Crystal record: RaIrPtSe6 (P312)

This crystal was modelled from RaIrPtO6 (P312; itself a constructed crystal) by replacing O by Se.

We optimised the atoms and lattice with plane-wave r2SCAN in VASP, keeping the symmetry. We then ran the hybrid HSE06 (VASP) on the result. For comparison we relaxed it with PBEsol (VASP).

Computing times, on virtual CPUs of a shared Intel Xeon server
Method | k-points | One run
r2SCAN (VASP) | 7×7×6 | 2.2 min on 6 CPUs
PBEsol (VASP) | 7×7×6 | 3.1 min on 2 CPUs
mBEEF (VASP) | 7×7×6 | 4.9 min on 2 CPUs
HSE06 (VASP) | 6×6×6 | 22 min on 16 CPUs
One run is the wall time to compute the 9-atom cell from scratch, at fixed geometry with those k-points, plus any analysis of its bands, orbitals and charges, which differs between methods. HSE06 (VASP) takes its exact exchange from every second k-point along each axis.

HSE06 tends to make a metal's bands too wide and its moments too large, so a GGA is often nearer to measurement. The density of states is a broadened average over interpolated bands, and can be 20% or more from the value at the Fermi level itself.

data_RaIrPtSe6
_symmetry_space_group_name_H-M 'P312'
_symmetry_Int_Tables_number 149
_cell_length_a 6.412
_cell_length_b 6.412
_cell_length_c 7.53
_cell_angle_alpha 90
_cell_angle_beta 90
_cell_angle_gamma 120
loop_
_atom_site_label
_atom_site_fract_x
_atom_site_fract_y
_atom_site_fract_z
Se1 0.6154 0.0023 0.306
Ir1 0.6667 0.3333 0.5
Pt1 0.3333 0.6667 0.5
Ra1 0 0 0

Property | Method and value
Formation energy (eV/atom) | r2SCAN gives −0.549, PBEsol gives −0.432
Volume per atom (Å³) | r2SCAN gives 29.79, PBEsol gives 28.83
Density of states within 0.4 eV of E_F (states/eV per atom) | r2SCAN gives 0.75, HSE06 gives 0.55, PBEsol gives 0.75

It has no band gap in r2SCAN, and the states at the Fermi level are mainly Se p and Ir d. It has none in HSE06 either.